Relaxed structures from a DFT study of Ti substituting for Si at the coincidence interface of C54 TiSi2(001) with Ta-terminated WC-type TaN(0001)

They can include metastable forms and reference structures, such as a clean host or a free molecule. Learned potentials proposed many of the starting structures, and made any amorphous part.

A slab (N57Si83Ta76Ti43), relaxed in r2SCAN with the first 59 atoms held:
259
Lattice="11.873 4.1324 0 2.3153 12.3972 0 0 0 34.83" pbc="T T F"
N 11.844 4.145 13.745
N 8.96 4.377 13.738
N 6.085 4.59 13.733
N 10.556 6.762 13.746
N 7.686 6.989 13.722
N 4.837 7.207 13.717
N 1.982 7.398 13.747
N 12.201 9.172 13.735
N 6.466 9.595 13.705
N 3.54 9.807 13.711
N 9.671 14.342 13.713
N 4.454 2.196 13.775
N 1.575 2.393 13.783
N 3.201 4.788 13.755
N 9.325 9.377 13.777
N 10.945 11.767 13.788
N 8.063 11.978 13.762
N 5.159 12.203 13.761
N 12.563 14.166 13.763
Ta 7.452 3.585 15.12
Ta 4.952 8.907 15.101
Ta 4.6 3.892 15.247
Ta 1.677 4.059 15.21
Ta 11.893 5.793 15.221
Ta 8.993 6.063 15.205
Ta 6.201 6.26 15.228
Ta 3.402 6.442 15.21
Ta 10.73 8.451 15.205
Ta 7.803 8.623 15.22
Ta 2.095 9.028 15.248
Ta 12.369 10.837 15.216
Ta 6.556 11.261 15.179
Ta 3.634 11.432 15.209
Ta 11.091 13.462 15.218
Ta 8.157 13.649 15.183
Ta 2.965 1.464 15.34
Ta 9.436 11.041 15.331
Ta 12.641 15.888 15.252
Si 10.111 5.504 17.448
Si 2.297 7.098 17.423
Si 11.968 9.564 17.449
Si 7.32 9.838 17.435
Si 5.025 10.939 17.399
Si 9.688 13.972 17.405
Si 5.088 2.686 17.46
Si 5.08 5.472 17.479
Si 7.348 7.04 17.46
Si 12.4 7.008 17.458
Ti 7.539 4.386 17.619
Ti 4.884 8.118 17.614
Si 2.646 9.87 17.597
Si 12.076 15.005 17.581
Ti 2.792 4.176 17.679
Ti 9.619 8.371 17.657
Ti 11.904 12.332 17.666
Ti 2.766 12.532 17.655
Ti 7.364 12.45 17.655
Si 2.771 1.491 17.88
Si 9.625 11.016 17.877
Ta 2.973 1.469 6.51
Ta 7.47 3.642 6.503
Ta 4.588 3.86 6.507
Ta 1.707 4.078 6.51
Ta 11.966 5.819 6.509
Ta 9.086 6.036 6.504
Ta 6.204 6.253 6.501
Ta 3.323 6.47 6.504
Ta 10.701 8.429 6.508
Ta 7.821 8.647 6.503
Ta 4.939 8.864 6.5
Ta 2.058 9.081 6.504
Ta 12.316 10.82 6.508
Ta 9.436 11.039 6.509
Ta 6.555 11.258 6.506
Ta 3.674 11.475 6.505
Ta 11.05 13.43 6.507
Ta 8.169 13.648 6.508
Ta 12.666 15.823 6.506
N 4.471 2.192 7.983
N 1.591 2.411 7.985
N 11.849 4.152 7.981
N 8.969 4.368 7.977
N 6.086 4.585 7.976
N 3.206 4.802 7.981
N 10.585 6.762 7.981
N 7.704 6.979 7.975
N 4.822 7.195 7.974
N 1.941 7.413 7.979
N 12.2 9.153 7.983
N 9.32 9.373 7.981
N 6.439 9.59 7.975
N 3.556 9.807 7.976
N 10.934 11.763 7.983
N 8.055 11.981 7.982
N 5.172 12.2 7.981
N 12.549 14.155 7.979
N 9.668 14.371 7.98
Ta 2.971 1.469 9.411
Ta 7.468 3.642 9.397
Ta 4.586 3.859 9.404
Ta 1.706 4.077 9.408
Ta 11.964 5.819 9.407
Ta 9.084 6.036 9.399
Ta 6.204 6.253 9.395
Ta 3.322 6.469 9.399
Ta 10.7 8.429 9.405
Ta 7.821 8.647 9.398
Ta 4.939 8.864 9.392
Ta 2.058 9.08 9.4
Ta 12.316 10.82 9.406
Ta 9.436 11.039 9.409
Ta 6.554 11.258 9.401
Ta 3.672 11.475 9.401
Ta 11.05 13.429 9.404
Ta 8.168 13.647 9.404
Ta 12.665 15.823 9.402
N 4.823 7.195 10.845
N 6.442 9.592 10.847
N 3.555 9.808 10.849
N 4.466 2.191 10.867
N 1.59 2.409 10.869
N 11.846 4.152 10.86
N 8.968 4.368 10.852
N 6.084 4.584 10.852
N 3.205 4.799 10.859
N 10.582 6.762 10.859
N 7.703 6.98 10.851
N 1.944 7.412 10.858
N 12.2 9.154 10.862
N 9.322 9.376 10.861
N 10.935 11.761 10.864
N 8.057 11.98 10.861
N 5.171 12.204 10.863
N 12.551 14.155 10.859
N 9.668 14.368 10.854
Ta 2.965 1.468 12.334
Ta 7.467 3.639 12.291
Ta 4.583 3.855 12.313
Ta 1.704 4.075 12.317
Ta 11.957 5.819 12.316
Ta 9.082 6.037 12.303
Ta 6.2 6.252 12.294
Ta 3.327 6.464 12.304
Ta 10.699 8.433 12.312
Ta 7.825 8.654 12.299
Ta 4.942 8.866 12.281
Ta 2.059 9.081 12.308
Ta 12.321 10.821 12.314
Ta 9.443 11.039 12.332
Ta 6.557 11.261 12.303
Ta 3.67 11.477 12.304
Ta 11.054 13.424 12.311
Ta 8.168 13.643 12.307
Ta 12.662 15.821 12.311
Ti 3.797 6.253 19.626
Ti 8.614 6.256 19.612
Si 8.681 3.505 19.703
Si 6.187 4.847 19.683
Si 10.971 4.834 19.719
Si 1.408 4.881 19.696
Si 11 7.626 19.676
Si 6.23 7.66 19.689
Si 3.725 8.989 19.712
Ti 6.154 10.38 19.696
Si 13.295 11.803 19.73
Ti 8.563 14.518 19.712
Ti 1.459 2.145 19.801
Si 3.914 3.482 19.781
Si 8.49 9.03 19.769
Ti 10.946 10.358 19.8
Si 3.853 11.778 19.794
Si 8.534 11.795 19.831
Si 6.192 13.105 19.829
Si 10.861 13.115 19.813
Ti 13.297 14.512 19.784
Si 3.782 4.882 21.848
Si 8.556 4.879 21.814
Ti 6.191 6.253 21.827
Si 3.843 7.633 21.846
Si 8.611 7.627 21.826
Si 6.128 8.973 21.847
Si 1.449 0.728 21.898
Ti 3.858 2.125 21.911
Si 6.267 3.532 21.852
Si 1.505 3.551 21.889
Ti 1.427 6.257 21.875
Ti 10.973 6.251 21.857
Si 10.899 8.955 21.893
Ti 3.796 10.365 21.887
Ti 8.55 10.373 21.914
Si 6.197 11.743 21.897
Si 10.961 11.776 21.909
Si 13.278 13.118 21.912
Si 8.517 13.153 21.912
Ti 10.93 14.538 21.888
Si 13.327 15.908 21.887
Si 7.422 5.578 23.938
Si 0.305 1.446 24.017
Si 2.601 2.801 23.99
Si 7.366 2.795 23.976
Ti 5.017 4.189 23.992
Ti 9.767 4.191 23.976
Si 2.662 5.591 24.005
Si 4.971 6.92 23.987
Si 9.736 6.943 23.98
Ti 2.626 8.294 24.042
Ti 7.388 8.319 23.968
Ti 12.139 8.316 24.013
Si 5.029 9.685 23.995
Si 9.802 9.701 24.011
Si 2.568 11.071 24.007
Si 7.337 11.069 24.011
Ti 4.983 12.447 24.004
Ti 9.738 12.447 24.02
Si 12.14 13.825 24.034
Si 7.379 13.852 24.034
Si 12.099 11.044 24.059
Si 2.689 1.456 26.118
Ti 2.66 4.181 26.109
Ti 7.403 4.193 26.085
Si 5.088 5.583 26.134
Si 9.774 5.584 26.086
Si 7.375 6.91 26.078
Si 2.633 9.735 26.134
Si 7.401 9.698 26.108
Si 4.966 11.05 26.12
Si 9.739 11.054 26.138
Si 9.726 13.875 26.127
Si 12.049 15.226 26.133
Si 4.961 2.836 26.193
Si 12.156 6.978 26.192
Ti 4.99 8.319 26.158
Ti 9.765 8.304 26.175
Si 12.159 9.663 26.162
Ti 7.362 12.447 26.165
Ti 2.596 12.456 26.178
Ti 12.125 12.466 26.236
Si 2.598 6.871 26.261
Si 6.223 4.787 28.243
Si 10.837 5.043 28.206
Ti 8.603 6.304 28.229
Si 6.398 7.646 28.189
Si 8.471 9.075 28.222
Ti 6.194 10.374 28.24
Si 3.933 11.68 28.243
Si 6.082 13.189 28.218
Si 10.767 13.28 28.244
Ti 13.267 14.553 28.229
Ti 1.486 2.034 28.29
Si 8.613 3.568 28.26
Ti 1.567 5.085 28.348
Ti 4.066 6.411 28.335
Si 11.21 7.736 28.338
Si 3.649 9.102 28.274
Ti 10.935 10.46 28.284
Si 8.667 11.736 28.253
Ti 8.48 14.529 28.277
Si 3.767 3.657 28.397
Si 1.604 7.649 28.52

A slab (N57Si83Ta76Ti43), relaxed in r2SCAN with the first 59 atoms held:
259
Lattice="11.873 4.1324 0 2.3153 12.3972 0 0 0 34.83" pbc="T T F"
N 11.844 4.145 13.745
N 8.96 4.377 13.738
N 6.085 4.59 13.733
N 10.556 6.762 13.746
N 7.686 6.989 13.722
N 4.837 7.207 13.717
N 1.982 7.398 13.747
N 12.201 9.172 13.735
N 6.466 9.595 13.705
N 3.54 9.807 13.711
N 9.671 14.342 13.713
N 4.454 2.196 13.775
N 1.575 2.393 13.783
N 3.201 4.788 13.755
N 9.325 9.377 13.777
N 10.945 11.767 13.788
N 8.063 11.978 13.762
N 5.159 12.203 13.761
N 12.563 14.166 13.763
Ta 7.452 3.585 15.12
Ta 4.952 8.907 15.101
Ta 4.6 3.892 15.247
Ta 1.677 4.059 15.21
Ta 11.893 5.793 15.221
Ta 8.993 6.063 15.205
Ta 6.201 6.26 15.228
Ta 3.402 6.442 15.21
Ta 10.73 8.451 15.205
Ta 7.803 8.623 15.22
Ta 2.095 9.028 15.248
Ta 12.369 10.837 15.216
Ta 6.556 11.261 15.179
Ta 3.634 11.432 15.209
Ta 11.091 13.462 15.218
Ta 8.157 13.649 15.183
Ta 2.965 1.464 15.34
Ta 9.436 11.041 15.331
Ta 12.641 15.888 15.252
Si 10.111 5.504 17.448
Si 2.297 7.098 17.423
Si 11.968 9.564 17.449
Si 7.32 9.838 17.435
Si 5.025 10.939 17.399
Si 9.688 13.972 17.405
Si 5.088 2.686 17.46
Si 5.08 5.472 17.479
Si 7.348 7.04 17.46
Si 12.4 7.008 17.458
Ti 7.539 4.386 17.619
Ti 4.884 8.118 17.614
Si 2.646 9.87 17.597
Si 12.076 15.005 17.581
Ti 2.792 4.176 17.679
Ti 9.619 8.371 17.657
Ti 11.904 12.332 17.666
Ti 2.766 12.532 17.655
Ti 7.364 12.45 17.655
Si 2.771 1.491 17.88
Si 9.625 11.016 17.877
Ta 2.973 1.469 6.51
Ta 7.47 3.642 6.503
Ta 4.588 3.86 6.507
Ta 1.707 4.078 6.51
Ta 11.966 5.819 6.509
Ta 9.086 6.036 6.504
Ta 6.204 6.253 6.501
Ta 3.323 6.47 6.504
Ta 10.701 8.429 6.508
Ta 7.821 8.647 6.503
Ta 4.939 8.864 6.5
Ta 2.058 9.081 6.504
Ta 12.316 10.82 6.508
Ta 9.436 11.039 6.509
Ta 6.555 11.258 6.506
Ta 3.674 11.475 6.506
Ta 11.05 13.43 6.507
Ta 8.169 13.648 6.508
Ta 12.666 15.823 6.506
N 4.471 2.192 7.983
N 1.591 2.411 7.985
N 11.849 4.152 7.981
N 8.969 4.368 7.977
N 6.086 4.585 7.976
N 3.206 4.802 7.981
N 10.585 6.762 7.981
N 7.704 6.979 7.975
N 4.822 7.195 7.974
N 1.941 7.413 7.979
N 12.2 9.153 7.983
N 9.32 9.373 7.981
N 6.439 9.59 7.975
N 3.556 9.807 7.976
N 10.934 11.763 7.983
N 8.055 11.981 7.982
N 5.172 12.2 7.981
N 12.549 14.155 7.98
N 9.668 14.371 7.98
Ta 2.971 1.469 9.411
Ta 7.468 3.642 9.397
Ta 4.586 3.859 9.404
Ta 1.706 4.077 9.408
Ta 11.964 5.819 9.407
Ta 9.084 6.036 9.399
Ta 6.204 6.253 9.395
Ta 3.322 6.469 9.399
Ta 10.7 8.429 9.405
Ta 7.821 8.647 9.398
Ta 4.939 8.864 9.392
Ta 2.058 9.08 9.4
Ta 12.316 10.82 9.406
Ta 9.436 11.039 9.409
Ta 6.554 11.258 9.401
Ta 3.672 11.475 9.402
Ta 11.05 13.429 9.404
Ta 8.168 13.647 9.404
Ta 12.665 15.823 9.402
N 4.823 7.195 10.845
N 6.442 9.592 10.847
N 3.555 9.808 10.849
N 4.466 2.191 10.867
N 1.59 2.409 10.869
N 11.846 4.152 10.86
N 8.968 4.368 10.852
N 6.084 4.584 10.852
N 3.205 4.799 10.859
N 10.582 6.762 10.859
N 7.703 6.98 10.851
N 1.944 7.412 10.858
N 12.2 9.154 10.862
N 9.322 9.376 10.861
N 10.935 11.761 10.864
N 8.057 11.98 10.861
N 5.171 12.204 10.863
N 12.551 14.155 10.859
N 9.668 14.368 10.854
Ta 2.965 1.468 12.334
Ta 7.467 3.639 12.291
Ta 4.583 3.855 12.313
Ta 1.704 4.075 12.317
Ta 11.957 5.819 12.316
Ta 9.082 6.037 12.303
Ta 6.2 6.252 12.294
Ta 3.327 6.464 12.304
Ta 10.699 8.433 12.312
Ta 7.825 8.654 12.299
Ta 4.942 8.866 12.281
Ta 2.059 9.081 12.308
Ta 12.321 10.821 12.314
Ta 9.443 11.039 12.332
Ta 6.557 11.261 12.303
Ta 3.67 11.477 12.304
Ta 11.054 13.424 12.311
Ta 8.168 13.643 12.307
Ta 12.662 15.821 12.311
Ti 3.794 6.25 19.619
Ti 8.612 6.251 19.622
Si 8.684 3.51 19.712
Si 6.184 4.841 19.692
Si 10.969 4.836 19.724
Si 1.407 4.879 19.689
Si 10.998 7.625 19.678
Si 6.228 7.653 19.691
Si 3.728 8.991 19.704
Ti 6.155 10.379 19.695
Si 13.294 11.81 19.725
Ti 8.564 14.521 19.712
Ti 1.459 2.146 19.799
Si 3.918 3.479 19.779
Si 8.491 9.026 19.773
Ti 10.945 10.357 19.797
Si 3.854 11.78 19.788
Si 8.533 11.794 19.831
Si 6.193 13.107 19.83
Si 10.865 13.128 19.806
Ti 13.3 14.52 19.782
Si 3.79 4.881 21.84
Ti 6.206 6.246 21.839
Si 3.844 7.628 21.825
Si 8.615 7.624 21.836
Si 6.134 8.972 21.839
Si 1.45 0.723 21.891
Ti 3.857 2.125 21.915
Si 1.5 3.547 21.889
Si 6.283 3.528 21.869
Si 8.558 4.871 21.852
Ti 1.434 6.254 21.858
Ti 10.973 6.254 21.863
Si 10.896 8.961 21.894
Ti 3.785 10.366 21.873
Ti 8.549 10.374 21.915
Si 6.197 11.741 21.896
Si 10.95 11.781 21.893
Si 13.261 13.126 21.893
Si 8.514 13.151 21.91
Ti 10.918 14.545 21.897
Si 13.315 15.917 21.901
Si 0.303 1.424 24.005
Si 2.607 2.805 23.998
Ti 5.017 4.183 23.987
Ti 9.765 4.171 24.038
Si 2.664 5.587 23.996
Si 7.424 5.567 24.008
Si 4.974 6.923 23.951
Si 9.723 6.932 23.988
Ti 2.629 8.312 23.998
Ti 7.379 8.315 23.968
Ti 12.138 8.313 24.008
Si 5.029 9.704 23.959
Si 9.797 9.705 24.025
Si 2.57 11.057 24.016
Si 7.341 11.077 24.022
Si 12.092 11.062 23.983
Ti 9.738 12.449 24.015
Ti 4.986 12.453 24.002
Si 7.389 13.836 24.026
Si 12.135 13.852 24.018
Si 7.37 2.784 24.052
Si 2.685 1.445 26.12
Si 5.028 2.805 26.128
Ti 2.645 4.186 26.144
Si 5.011 5.606 26.102
Si 9.789 5.605 26.127
Si 12.12 6.922 26.126
Si 7.325 6.956 26.122
Ti 4.999 8.316 26.08
Si 2.684 9.703 26.145
Si 7.378 9.706 26.099
Si 12.154 9.72 26.117
Si 4.986 11.036 26.1
Ti 12.134 12.442 26.111
Ti 7.412 4.207 26.226
Si 2.56 6.959 26.18
Ti 9.75 8.317 26.172
Si 9.752 11.108 26.2
Ti 7.369 12.441 26.197
Ti 2.593 12.452 26.179
Si 9.768 13.797 26.163
Si 12.07 15.136 26.26
Ti 1.467 2.108 28.245
Si 3.943 3.477 28.242
Si 1.377 4.912 28.208
Si 6.042 5.014 28.225
Ti 8.536 6.284 28.222
Si 11.076 7.553 28.248
Si 8.45 9.153 28.212
Ti 6.216 10.43 28.244
Si 4.008 11.763 28.208
Si 6.059 13.215 28.234
Ti 6.215 2.191 28.275
Si 10.781 4.976 28.272
Ti 3.765 6.263 28.265
Si 6.197 7.698 28.26
Si 3.84 8.913 28.254
Ti 10.969 10.292 28.297
Ti 13.534 14.671 28.329
Si 8.814 11.853 28.352
Si 13.248 11.92 28.397
Ti 11.038 13.327 28.355
Si 8.755 3.499 28.511

A slab (N57Si83Ta76Ti43), relaxed in r2SCAN with the first 59 atoms held:
259
Lattice="11.873 4.1324 0 2.3153 12.3972 0 0 0 34.83" pbc="T T F"
N 11.844 4.145 13.745
N 8.96 4.377 13.738
N 6.085 4.59 13.733
N 10.556 6.762 13.746
N 7.686 6.989 13.722
N 4.837 7.207 13.717
N 1.982 7.398 13.747
N 12.201 9.172 13.735
N 6.466 9.595 13.705
N 3.54 9.807 13.711
N 9.671 14.342 13.713
N 4.454 2.196 13.775
N 1.575 2.393 13.783
N 3.201 4.788 13.755
N 9.325 9.377 13.777
N 10.945 11.767 13.788
N 8.063 11.978 13.762
N 5.159 12.203 13.761
N 12.563 14.166 13.763
Ta 7.452 3.585 15.12
Ta 4.952 8.907 15.101
Ta 4.6 3.892 15.247
Ta 1.677 4.059 15.21
Ta 11.893 5.793 15.221
Ta 8.993 6.063 15.205
Ta 6.201 6.26 15.228
Ta 3.402 6.442 15.21
Ta 10.73 8.451 15.205
Ta 7.803 8.623 15.22
Ta 2.095 9.028 15.248
Ta 12.369 10.837 15.216
Ta 6.556 11.261 15.179
Ta 3.634 11.432 15.209
Ta 11.091 13.462 15.218
Ta 8.157 13.649 15.183
Ta 2.965 1.464 15.34
Ta 9.436 11.041 15.331
Ta 12.641 15.888 15.252
Si 10.111 5.504 17.448
Si 2.297 7.098 17.423
Si 11.968 9.564 17.449
Si 7.32 9.838 17.435
Si 5.025 10.939 17.399
Si 9.688 13.972 17.405
Si 5.088 2.686 17.46
Si 5.08 5.472 17.479
Si 7.348 7.04 17.46
Si 12.4 7.008 17.458
Ti 7.539 4.386 17.619
Ti 4.884 8.118 17.614
Si 2.646 9.87 17.597
Si 12.076 15.005 17.581
Ti 2.792 4.176 17.679
Ti 9.619 8.371 17.657
Ti 11.904 12.332 17.666
Ti 2.766 12.532 17.655
Ti 7.364 12.45 17.655
Si 2.771 1.491 17.88
Si 9.625 11.016 17.877
Ta 2.973 1.469 6.51
Ta 7.47 3.642 6.503
Ta 4.588 3.86 6.507
Ta 1.707 4.078 6.51
Ta 11.966 5.819 6.509
Ta 9.086 6.036 6.504
Ta 6.204 6.253 6.501
Ta 3.323 6.47 6.504
Ta 10.701 8.429 6.508
Ta 7.821 8.647 6.503
Ta 4.939 8.864 6.5
Ta 2.058 9.081 6.504
Ta 12.316 10.82 6.508
Ta 9.436 11.039 6.509
Ta 6.555 11.258 6.506
Ta 3.674 11.475 6.506
Ta 11.05 13.43 6.507
Ta 8.169 13.648 6.508
Ta 12.666 15.823 6.506
N 4.471 2.192 7.983
N 1.591 2.411 7.985
N 11.849 4.152 7.981
N 8.969 4.368 7.977
N 6.086 4.585 7.976
N 3.206 4.802 7.981
N 10.585 6.762 7.981
N 7.704 6.979 7.975
N 4.822 7.195 7.974
N 1.941 7.413 7.979
N 12.2 9.153 7.983
N 9.32 9.373 7.981
N 6.439 9.59 7.975
N 3.556 9.807 7.976
N 10.934 11.763 7.983
N 8.055 11.981 7.982
N 5.172 12.2 7.981
N 12.549 14.155 7.98
N 9.668 14.371 7.98
Ta 2.971 1.469 9.411
Ta 7.468 3.642 9.397
Ta 4.586 3.858 9.404
Ta 1.706 4.077 9.408
Ta 11.964 5.819 9.407
Ta 9.084 6.036 9.399
Ta 6.204 6.253 9.395
Ta 3.322 6.469 9.399
Ta 10.7 8.429 9.405
Ta 7.821 8.647 9.398
Ta 4.939 8.864 9.392
Ta 2.058 9.08 9.4
Ta 12.316 10.82 9.406
Ta 9.436 11.039 9.409
Ta 6.554 11.258 9.401
Ta 3.672 11.475 9.402
Ta 11.05 13.429 9.404
Ta 8.168 13.647 9.405
Ta 12.665 15.823 9.402
N 4.823 7.195 10.845
N 6.442 9.592 10.847
N 3.555 9.808 10.849
N 4.466 2.191 10.867
N 1.59 2.408 10.869
N 11.846 4.152 10.86
N 8.968 4.368 10.852
N 6.084 4.584 10.852
N 3.205 4.799 10.859
N 10.582 6.762 10.859
N 7.703 6.98 10.851
N 1.944 7.412 10.858
N 12.2 9.154 10.862
N 9.322 9.376 10.861
N 10.935 11.761 10.865
N 8.057 11.98 10.861
N 5.171 12.204 10.863
N 12.551 14.155 10.859
N 9.668 14.368 10.855
Ta 2.965 1.468 12.335
Ta 7.467 3.639 12.291
Ta 4.583 3.855 12.313
Ta 1.704 4.075 12.317
Ta 11.957 5.819 12.316
Ta 9.082 6.037 12.303
Ta 6.2 6.252 12.294
Ta 3.327 6.464 12.304
Ta 10.699 8.433 12.312
Ta 7.825 8.654 12.299
Ta 4.942 8.866 12.282
Ta 2.059 9.081 12.308
Ta 12.321 10.821 12.314
Ta 9.443 11.039 12.332
Ta 6.557 11.261 12.303
Ta 3.67 11.477 12.304
Ta 11.054 13.424 12.312
Ta 8.168 13.643 12.307
Ta 12.662 15.821 12.311
Ti 3.792 6.251 19.622
Ti 8.614 6.257 19.617
Si 8.687 3.515 19.71
Si 6.185 4.847 19.692
Si 10.971 4.837 19.722
Si 1.405 4.874 19.691
Si 11.001 7.622 19.677
Si 6.229 7.654 19.694
Si 3.727 8.992 19.708
Ti 6.157 10.381 19.697
Si 13.294 11.808 19.723
Ti 8.562 14.523 19.715
Ti 1.461 2.147 19.8
Si 3.918 3.479 19.785
Si 8.491 9.027 19.777
Ti 10.945 10.354 19.791
Si 3.858 11.779 19.793
Si 8.531 11.796 19.829
Si 6.188 13.1 19.843
Si 10.865 13.128 19.803
Ti 13.299 14.52 19.772
Si 8.544 4.881 21.832
Ti 6.2 6.248 21.843
Si 3.843 7.625 21.833
Si 8.608 7.625 21.841
Si 6.139 8.961 21.834
Si 1.45 0.725 21.894
Ti 3.851 2.132 21.927
Si 1.508 3.543 21.899
Si 6.273 3.534 21.869
Si 3.785 4.88 21.851
Ti 1.435 6.248 21.855
Ti 10.973 6.25 21.867
Si 10.907 8.959 21.881
Ti 3.796 10.362 21.883
Ti 8.539 10.374 21.916
Si 6.233 11.733 21.935
Si 10.939 11.773 21.883
Si 8.505 13.148 21.912
Si 13.266 13.124 21.88
Ti 10.914 14.548 21.893
Si 13.326 15.909 21.884
Si 0.318 1.438 24.033
Si 2.601 2.824 24.047
Si 7.372 2.819 24.05
Ti 5.023 4.186 23.992
Ti 9.776 4.195 23.987
Si 2.645 5.57 24.018
Si 7.419 5.6 24.016
Si 4.982 6.92 23.98
Si 9.726 6.921 23.992
Ti 2.627 8.317 23.994
Ti 7.377 8.333 23.983
Ti 12.123 8.308 24.002
Si 5.043 9.655 23.984
Si 9.773 9.672 24.009
Si 2.594 11.091 24.015
Si 12.095 11.057 23.964
Ti 4.984 12.469 23.995
Ti 9.743 12.468 23.997
Si 7.388 13.845 24.031
Si 12.162 13.865 23.986
Si 7.351 10.983 24.152
Si 5.124 10.957 25.984
Si 9.514 10.963 26.023
Si 2.702 1.435 26.147
Si 4.86 5.566 26.055
Si 9.828 5.562 26.111
Si 2.485 6.963 26.135
Si 7.386 7.05 26.114
Si 2.683 9.73 26.127
Si 12.023 9.734 26.103
Ti 12.053 12.437 26.078
Si 12.101 15.216 26.127
Si 5.055 2.824 26.19
Ti 2.609 4.203 26.238
Ti 7.407 4.24 26.213
Si 12.106 6.956 26.158
Ti 4.898 8.247 26.16
Ti 9.764 8.274 26.18
Ti 2.689 12.434 26.24
Ti 7.379 12.532 26.185
Si 9.789 13.81 26.16
Ti 7.438 9.614 27.162
Si 6.131 5.908 28.039
Ti 1.518 2.239 28.248
Si 8.72 3.396 28.236
Ti 3.649 6.219 28.244
Ti 8.623 6.306 28.216
Ti 10.706 10.498 28.17
Ti 13.388 14.592 28.246
Si 4.25 3.579 28.326
Si 10.785 4.942 28.319
Si 1.158 5.088 28.259
Si 11.105 7.664 28.336
Si 3.443 8.804 28.316
Si 13.156 11.815 28.318
Si 6.131 13.485 28.315
Ti 8.609 14.295 28.287
Ti 5.181 10.852 28.433
Si 11.084 13.194 28.351
Si 5.67 8.223 28.725
Si 7.696 11.786 28.69
Si 9.123 8.67 28.945
Si 3.185 12.296 28.989
